Relaxed structures: amorphous Ge27Te40S33

A learned potential made each cell by melting and quenching, and DFT then relaxed it at 0 K.

A cell of the glass, with its volume free (27 Ge, 33 S and 40 Te atoms), relaxed in r2SCAN+rVV10:
100
Lattice="14.5644 0 0 0 14.5644 0 0 0 14.5644" pbc="T T T"
Ge 2.935 5.965 0.047
Te 14.105 9.037 0.148
Te 4.571 12.513 0.063
Te 3.105 0.236 0.15
Te 6.758 2.287 0.177
S 2.893 3.711 0.157
S 10.859 7.935 0.238
Te 7.388 9.725 0.17
Te 2.153 10.025 0.162
S 13.345 5.39 0.303
S 5.064 6.649 0.329
Ge 7.738 14.4 0.381
Te 13.48 1.106 0.459
S 9.976 14.172 0.607
S 9.829 4.434 1.047
Ge 11.403 6.018 1.28
Ge 9.5 9.175 1.579
S 1.528 6.556 1.717
S 10.858 10.907 2.054
Te 14.029 12.843 2.308
Ge 3.137 3.386 2.376
Ge 9.721 12.861 2.427
Te 4.618 1.251 2.521
Te 7.106 12.998 2.517
Ge 2.363 9.952 2.773
S 12.163 2.755 3.062
Ge 10.033 3.454 3.063
S 8.55 7.98 3.216
S 8.57 1.783 3.27
S 1.056 3.224 3.327
S 12.058 6.564 3.337
S 4.348 4.944 3.439
Ge 2.846 6.592 3.501
S 3.969 8.498 3.495
Te 3.393 12.221 3.563
S 0.524 9.422 3.91
Ge 1.074 0.274 4.038
S 10.968 13.696 4.121
Ge 10.077 6.778 4.357
Ge 14.314 11.494 4.41
S 9.145 4.765 4.608
Ge 9.602 0.68 4.933
Te 6.263 10.846 4.991
Ge 12.657 2.349 5.232
Te 3.693 1.362 5.327
S 1.524 6.43 5.298
Ge 1.018 4.225 5.367
Te 8.959 10.63 5.493
S 14.001 0.677 5.7
Te 1.749 12.613 5.776
Te 12.533 10.422 6.037
S 13.458 4.274 6.079
S 7.836 14.496 6.103
S 10.729 2.044 6.317
Te 10.812 7.439 6.755
Te 7.101 3.059 6.86
Te 5.154 9.149 7.017
Te 2.725 3.203 7.142
Te 6.561 5.72 7.143
Ge 8.729 12.647 7.073
S 10.651 13.485 7.915
Ge 8.832 6.411 8.248
Ge 12.052 11.78 8.232
Te 4.801 11.348 8.63
Te 4.222 0.148 8.909
Te 14.331 8.565 9.147
S 12.573 1.818 9.334
Te 6.195 2.035 9.28
Te 7.411 12.111 9.258
Ge 11.694 6.434 9.387
Te 14.151 12.807 9.354
Te 1.884 1.43 9.538
S 9.934 4.9 9.472
S 8.147 8.106 9.592
Ge 3.984 8.165 9.588
S 10.923 10.352 9.598
S 13.624 5.255 9.833
Te 1.977 9.944 10.039
Te 2.808 5.787 10.43
Ge 12.818 0.059 10.714
Ge 12.944 3.435 10.788
Te 8.625 0.581 10.908
Ge 12.509 9.364 10.867
Te 5.248 4.671 11.348
S 11.345 7.434 11.613
Ge 9.056 7.957 11.628
Te 5.153 9.043 11.807
Te 10.768 13.7 11.952
Te 1.942 14.073 11.995
S 0.184 3.064 12.215
Te 8.111 2.981 12.334
S 11.384 3.543 12.38
Ge 14.357 0.744 12.57
Te 1.455 6.837 12.642
Te 8.908 10.37 12.591
Ge 5.862 6.776 12.764
Te 6.55 13.403 12.808
Te 13.108 10.869 12.933
S 8.119 6.436 13.006
Ge 13.056 3.41 13.88

A cell of the glass, with its volume free (27 Ge, 33 S and 40 Te atoms), relaxed in r2SCAN+rVV10:
100
Lattice="14.6133 0 0 0 14.6133 0 0 0 14.6133" pbc="T T T"
S 0.687 13.873 0.005
Te 13.802 2.616 0.204
Te 6.131 8.902 0.324
Te 11.949 0.587 0.38
Te 7.219 11.395 0.413
S 4.408 14.276 0.39
Ge 10.18 8.202 0.749
Ge 2.556 13.01 0.718
Ge 12.547 7.585 0.943
Ge 9.729 1.62 1.302
S 13.699 9.362 1.649
Ge 10.614 5.031 1.653
S 10.045 10.231 1.677
S 9.067 6.638 1.901
Te 1.587 2.233 2.199
S 12.66 5.784 2.25
Ge 0.275 14.261 2.354
S 8.891 14.462 2.415
Te 2.523 7.84 2.478
Te 5.519 2.335 2.696
Ge 11.959 10.207 2.809
S 2.025 12.723 2.838
S 10.023 3.25 2.852
Te 4.792 6.469 3.293
S 12.382 12.324 3.379
Ge 6.963 0.335 3.502
Te 5.798 12.674 4.111
Ge 12.632 0.977 4.384
Te 2.022 3.857 4.388
S 11.649 8.816 4.498
S 7.6 8.899 4.471
S 7.446 5.042 4.585
Ge 2.242 8.658 4.892
S 0.64 10.256 4.934
Ge 6.17 3.213 5.032
Ge 5.626 8.168 5.141
S 9.207 12.018 5.158
Te 3.555 13.762 5.202
S 0.217 0.558 5.28
Ge 11.418 12.473 5.43
S 7.647 1.401 5.511
S 4.122 9.804 5.463
Te 12.476 3.515 5.597
Ge 13.346 9.493 5.808
Ge 0.347 2.668 5.998
S 11.356 14.544 6.143
Ge 9.008 9.528 6.279
S 2.179 7.013 6.417
Ge 7.592 5.895 6.656
Te 4.304 3.234 6.836
S 9.57 6.954 6.79
S 13.433 7.673 7.047
S 12.527 11.247 6.959
S 5.812 7.116 7.149
Ge 8.333 12.583 7.206
Ge 6.917 14.606 7.285
Te 4.487 14.064 7.846
S 8.141 4.174 7.928
Ge 0.863 7.923 8
Te 6.999 10.538 7.978
Te 11.723 2.585 8.349
Te 14.562 0.03 8.435
Te 1.147 2.632 8.491
Ge 6.242 3.213 8.7
Te 1.186 10.344 8.809
Ge 10.031 6.676 9.048
Te 10.158 13.029 9.03
Te 12.099 5.107 9.302
Te 7.678 1.121 9.466
Te 11.54 8.773 9.693
Te 1.035 6.194 9.931
S 8.162 7.173 10.242
S 5.475 4.592 10.325
Te 3.515 9.857 10.337
Te 8.665 11.516 10.845
Te 13.792 14.242 10.967
Te 3.48 1.724 11.108
Te 11.685 1.505 11.242
S 9.007 3.701 11.244
Ge 7.414 5.284 11.189
Te 2.804 13.686 11.285
Te 5.465 12.873 11.402
Ge 2.279 7.901 11.49
Te 13.732 3.34 12.007
Te 5.896 8.645 12.18
Ge 11.423 8.904 12.261
Te 12.533 11.225 12.728
Te 3.925 6.542 12.932
Te 10.185 12.688 12.867
Te 13.366 7.101 13.078
S 9.5 8.313 13.243
Te 0.65 9.119 13.18
S 7.216 5.518 13.42
Ge 8.789 3.941 13.454
Te 1.562 4.767 13.562
Te 3.184 2.529 13.736
Ge 5.117 12.416 13.923
S 10.846 4.524 14.1
S 8.103 2.062 14.419
S 3.299 11.142 14.351

A cell of the glass, with its volume free (27 Ge, 33 S and 40 Te atoms), relaxed in r2SCAN+rVV10:
100
Lattice="14.57 0 0 0 14.57 0 0 0 14.57" pbc="T T T"
S 11.092 14.26 0.023
Te 6.429 9.645 0.148
S 12.496 10.779 0.364
S 3.525 0.585 0.457
Ge 12.996 0.805 0.521
Te 9.891 3.388 0.541
Ge 10.292 10.549 0.586
S 9.799 8.382 0.755
S 2.001 4.653 0.866
Te 2.453 8.721 1.255
Te 13.36 6.775 1.435
Ge 4.041 4.3 1.617
Te 7.537 3.132 2.049
S 9.333 11.749 2.227
Ge 11.133 7.68 2.423
S 5.067 6.013 2.647
Te 4.574 11.579 2.578
Ge 3.995 0.786 2.653
Te 0.141 11.726 2.84
Te 13.224 1.251 3.038
Ge 3.289 7.231 3.228
S 10.02 5.93 3.282
S 4.124 2.896 3.365
Ge 12.32 13.26 3.429
Te 5.971 13.854 3.409
Te 14.022 4.995 3.46
S 2.205 0.155 3.837
S 11.55 9.335 3.883
Ge 9.554 10.332 3.941
Ge 2.363 12.506 3.866
Te 7.52 8.768 4.12
Te 0.481 9.115 4.18
Te 9.328 0.152 4.62
Te 10.19 2.741 4.564
Te 1.448 6.299 4.899
S 4.249 8.474 4.889
Ge 8.908 6.814 5.058
S 7.214 5.41 5.47
S 12.766 13.043 5.735
Ge 2.509 9.602 5.769
S 2.907 11.808 5.943
S 6.397 2.139 6.039
Ge 11.915 5.583 5.985
Te 0.155 2.756 6.075
Ge 8.192 3.519 6.146
Te 8.991 11.435 6.181
Ge 10.697 13.42 6.398
S 3.698 4.643 6.848
S 10.263 7.115 6.761
S 13.705 6.695 7.056
Ge 5.04 3.028 7.593
Te 12.517 3.113 7.731
S 2.099 8.637 7.754
Ge 2.052 3.425 7.904
Te 5.903 10.037 8.132
Te 12.385 9.969 8.168
S 3.449 1.618 8.272
Te 6.904 14.053 8.292
S 10.855 14.332 8.443
Te 14.514 14.019 8.477
Te 8.979 3.525 8.628
Ge 6.099 6.639 8.721
Te 0.196 11.209 8.718
Ge 13.499 5.36 8.81
Ge 3.824 8.927 9.253
Ge 9.106 13.504 9.541
Ge 5.671 12.201 9.62
Te 6.413 3.99 9.672
S 9.323 11.293 9.839
S 11.826 6.242 10.037
Te 3.157 12.676 9.969
Te 1.072 4.597 10.109
S 4.263 6.965 10.155
Te 8.149 7.499 10.265
Ge 12.483 8.403 10.266
Te 0.497 0.798 10.741
Te 0.306 8.622 11.294
S 9.151 0.089 11.444
Te 12.548 1.933 11.351
Te 3.327 10.336 11.406
S 12.374 12.356 11.606
Ge 10.577 11.031 11.674
S 6.541 12.007 11.731
S 5.307 0.855 11.778
S 10.968 8.87 11.889
Te 3.617 3.814 12.034
Ge 7.115 14.136 12.205
Te 8.954 3.7 12.569
Te 14.45 6.177 12.633
Te 7.888 6.364 12.685
Ge 2.461 5.75 13.412
S 9.258 11.496 13.433
Te 13.321 3.008 13.714
Ge 12.517 12.735 13.805
Te 4.219 7.757 13.886
Ge 5.431 1.216 13.986
Te 5.827 3.8 14.286
S 14.416 13.781 14.285
S 7.323 0.078 14.381
Te 4.846 11.803 14.352

A cell of the glass, with its volume free (27 Ge, 33 S and 40 Te atoms), relaxed in r2SCAN+rVV10:
100
Lattice="14.5623 0 0 0 14.5623 0 0 0 14.5623" pbc="T T T"
Te 5.653 5.907 0.122
Te 13.645 8.22 0.076
Te 14.281 4.173 0.295
S 10.413 5.413 0.274
Te 6.537 11.488 0.393
Ge 9.618 1.176 0.581
Te 8.211 9.153 0.638
Te 5.475 2.172 0.821
Ge 11.513 3.624 1.245
Te 3.816 14.554 1.306
Te 1.956 9.209 1.38
Te 10.332 13.606 1.903
S 8.971 2.867 1.953
Te 4.77 8.85 1.98
Te 10.615 7.056 2.065
Te 12.425 10.541 2.444
Te 14.193 5.487 2.749
S 0.311 1.545 3.026
Te 6.979 12.421 2.97
Te 3.705 6.429 3.082
S 0.835 12.809 3.085
S 7.308 5.135 3.515
Ge 0.687 3.489 4.043
Ge 9.458 2.296 4.086
Ge 9.376 5.811 4.078
Ge 14.283 11.176 4.127
Te 11.21 0.437 4.189
Te 6.631 9.007 4.273
Te 4.559 11.964 4.303
Ge 1.272 0.031 4.4
Te 3.304 3.524 4.357
Te 10.828 9.367 4.351
S 1.096 9.373 4.469
Ge 5.877 6.548 4.581
Te 3.877 0.078 4.757
S 10.657 4.095 4.762
Te 7.063 1.986 5.087
Te 13.089 7.32 5.455
S 9.185 7.091 5.936
S 13.204 11.76 5.982
Te 7.786 14.051 5.988
S 14.323 3.521 6.053
S 0.328 0.305 6.444
Ge 2.964 4.954 6.517
Ge 0.448 5.652 6.539
Ge 1.742 9.77 6.568
S 2.356 11.906 6.706
Te 5.439 5.639 6.986
S 3.472 8.446 6.963
Ge 11.123 6.578 7.063
Ge 0.321 12.751 7.104
Te 9.006 11.032 7.267
S 8.752 3.749 7.757
S 0.055 9.217 7.883
Te 6.371 11.05 7.884
S 10.732 0.036 8.085
S 2.765 3.402 8.143
S 5.013 0.181 8.361
Ge 7.239 0.216 8.436
S 11.216 8.32 8.503
Ge 10.64 4.607 8.599
S 0.032 5.844 8.747
S 12.284 3.1 8.837
S 7.599 7.399 9.112
Ge 9.809 12.788 9.078
Ge 3.79 8.52 9.224
S 14.559 12.605 9.313
Ge 7.929 2.408 9.37
Ge 1.762 4.739 9.601
Ge 6.221 9.1 9.618
Ge 0.645 10.459 9.604
Ge 11.196 1.392 9.808
Ge 9.694 7.621 9.966
S 2.854 10.444 10.064
S 7.965 13.438 10.142
Te 1.917 0.881 10.242
S 11.291 11.691 10.308
Ge 4.543 0.89 10.432
S 10.303 5.561 10.603
Te 3.431 6.417 10.718
Te 5.867 3.157 10.826
S 9.459 2.112 10.98
S 13.911 9.396 11.062
S 12.633 0.469 11.241
Te 1.043 3.133 11.518
S 9.801 8.898 11.762
S 6.2 9.581 11.834
Te 4.946 13.274 11.889
Ge 11.603 13.152 12.005
Te 7.484 5.757 12.586
Ge 7.858 8.327 12.737
Ge 14.556 10.148 13.056
Te 0.723 6.229 13.306
Te 2.576 9.73 13.308
Te 9.362 12.762 13.405
Te 2.769 13.878 13.43
Te 13.596 12.49 13.656
Te 7.542 0.444 13.779
Te 3.85 3.988 13.926
S 11.24 2.112 13.994

A cell of the glass, with its volume free (27 Ge, 33 S and 40 Te atoms), relaxed in r2SCAN+rVV10:
100
Lattice="14.744 0 0 0 14.744 0 0 0 14.744" pbc="T T T"
S 14.249 5.396 0.023
Te 2.362 12.017 0.084
Ge 10.499 7.715 0.172
Te 6.43 13.01 0.272
Te 5.772 6.688 0.715
Te 12.064 0.626 0.948
Ge 0.552 3.628 0.916
Te 12.547 9.225 0.901
S 2.716 3.966 1.293
Te 11.038 3.244 1.382
Te 2.453 8.475 1.682
Te 10.077 13.571 1.716
Te 9.55 6.194 2.153
Te 5.027 9.594 2.185
Te 8.581 10.091 2.331
Te 2.782 12.901 2.664
Te 13.925 13.685 2.834
Ge 11.181 10.176 2.872
Te 8.294 1.552 3.039
S 0.03 2.879 2.952
Ge 12.74 3.75 3.312
Ge 11.677 12.548 3.523
S 13.252 5.936 3.554
Te 0.624 11.346 3.594
Te 2.254 6.801 3.815
Te 4.819 5.684 3.898
Te 4.093 1.601 4.047
Ge 11.246 6.79 4.062
Te 6.234 14.654 4.073
Te 8.068 3.753 4.636
S 11.485 8.919 4.698
S 8.48 12.23 4.684
S 12.144 2.686 5.193
S 11.782 12.957 5.767
Ge 10.357 3.808 5.961
S 10.614 6.054 6.069
S 8.011 8.874 6.105
Te 5.022 11.562 6.317
S 9.1 0.59 6.448
Ge 4.628 4.939 6.397
Ge 7.538 11.029 6.358
Te 1.253 11.189 6.42
Ge 9.647 13.165 6.368
Te 14.705 0.77 6.592
Te 0.175 8.599 6.558
Te 4.08 8.924 6.565
Te 4.171 2.406 6.669
Te 0.45 4.946 6.91
Te 2.404 14.271 7.033
Ge 6.379 8.144 7.472
Te 6.767 5.607 7.742
Te 2.803 6.024 7.893
S 8.718 11.982 8.017
S 11.568 10.167 8.258
Te 0.126 2.71 8.484
Te 10.51 3.508 8.514
Ge 9.604 1.09 8.558
Ge 13.572 9.244 8.664
S 9.368 7.046 9.185
S 10.935 14.156 9.274
S 6.42 9.316 9.414
Te 2.659 10.99 9.399
S 14.191 12.895 9.409
Ge 1.63 13.434 9.406
S 7.674 1.167 9.691
Ge 10.882 8.612 9.706
S 12.852 7.601 10.033
Ge 0.125 10.84 10.027
Te 4.352 3.007 10.433
Ge 8.017 8.241 10.52
S 1.57 0.127 11.132
S 9.615 9.644 11.248
S 0.717 4.538 11.281
S 4.855 13.767 11.263
S 8.86 4.139 11.417
S 8.111 12.766 11.396
Ge 10.143 13.761 11.363
Ge 8.49 2.001 11.599
Ge 3.639 0.845 11.703
S 12.204 3.814 11.869
Te 3.164 7.037 11.947
Ge 2.85 4.464 12.029
S 7.234 6.871 12.071
S 10.355 0.999 12.326
Te 0.079 10.479 12.608
Ge 6.655 13.96 12.601
S 5.201 9.957 12.779
Te 11.228 12.05 12.941
Ge 14.06 4.034 12.975
S 11.108 6.668 13.08
Ge 5.4 7.718 13.083
S 6.995 1.36 13.157
Te 13.784 12.935 13.24
Ge 10.382 4.425 13.281
S 3.526 1.155 13.92
S 0.074 2.174 14.027
Ge 3.656 3.398 14.105
Te 6.13 4.164 14.367
Te 8.696 9.533 14.43
Ge 4.799 11.002 14.736

A cell of the glass, with its volume free (27 Ge, 33 S and 40 Te atoms), relaxed in r2SCAN+rVV10:
100
Lattice="14.7037 0 0 0 14.7037 0 0 0 14.7037" pbc="T T T"
S 9.597 9.7 0.155
S 7.981 6.619 0.474
Ge 13.815 11.432 0.523
Te 3.244 1.642 0.571
Te 14.336 2.695 0.622
S 9.433 3.365 0.861
S 7.087 0.488 1.024
Te 0.243 9.14 1.125
S 6.154 9.803 1.121
S 4.459 6.709 1.306
Te 3.124 12.306 1.389
Ge 6.418 7.679 1.631
Ge 5.066 4.573 1.655
Te 12.529 7.926 1.739
Te 11.387 0.113 1.979
Ge 8.475 5.052 1.975
S 8.308 12.199 2.105
Ge 8.797 14.371 2.306
Te 2.786 3.705 2.418
Te 12.214 12.265 2.538
Ge 2.952 14.658 2.544
Te 12.693 3.786 2.607
S 0.786 0.27 3.09
S 6.737 4.267 3.134
S 9.948 6.026 3.341
Te 13.907 6.097 3.336
S 6.531 7.825 3.853
Te 4.627 1.115 4.213
Te 5.652 11.461 4.34
Te 1.117 11.259 4.547
Ge 8.541 7.29 4.602
Te 8.606 14.442 4.911
S 9.533 9.237 5.008
Ge 0.466 13.79 4.975
Ge 6.032 13.89 5.217
Te 14.002 9.309 5.385
S 4.461 5.824 5.587
Te 12.78 14.594 5.597
Te 0.857 3.268 5.662
Te 7.216 2.706 6.159
S 8.316 5.953 6.379
S 1.947 14.263 6.556
Ge 6.26 5.076 6.71
Te 11.958 6.993 6.658
Te 4.903 10.311 6.702
Ge 13.692 1.896 6.911
Ge 10.227 8.919 7.13
Te 11.406 3.101 7.447
Ge 1.865 12.093 7.505
S 5.736 13.901 7.467
Te 2.775 2.854 7.569
Ge 3.477 5.338 7.568
S 11.162 10.905 7.618
Ge 13.35 10.371 7.657
Ge 6.933 1.012 8.117
S 1.912 6.829 8.112
S 14.248 12.3 8.071
Te 7.141 10.93 8.209
S 5.39 5.478 8.774
Te 8.263 8.527 8.791
Te 9.345 0.412 8.88
Ge 12.51 6.657 9.178
Te 14.48 1.288 9.346
S 14.044 5.073 9.542
Ge 12.767 3.21 9.688
S 5.82 1.905 9.845
S 4.172 8.747 9.854
Ge 2.472 13.017 9.868
Te 13.459 8.961 9.987
Ge 2.605 7.181 10.24
S 4.597 12.203 10.311
Te 10.28 5.861 10.369
Te 8.117 13.448 10.677
Te 12.505 13.502 10.749
S 1.453 11.195 10.972
Ge 3.52 10.468 11.126
S 10.001 10.502 11.252
Te 2.504 0.527 11.49
Te 3.645 5.135 11.513
Ge 6.638 0.699 11.575
Te 11.467 2.87 11.932
Te 0.7 7.817 11.931
S 7.181 8.43 12.362
Ge 11.341 11.894 12.426
S 8.106 2.142 12.566
Te 12.979 0.672 12.729
Te 10.883 6.857 12.849
Ge 9.356 8.982 12.761
Te 4.623 14.445 13.012
Te 14.283 4.471 13.241
S 3.896 9.882 13.28
S 6.994 11.957 13.327
S 12.806 10.519 13.425
Ge 6.082 9.935 13.591
Te 2.053 5.832 13.694
S 10.249 13.22 13.874
Te 1.089 12.921 14.346
S 5.84 3.819 14.385
Ge 7.56 2.413 14.699
Ge 8.792 11.769 14.679
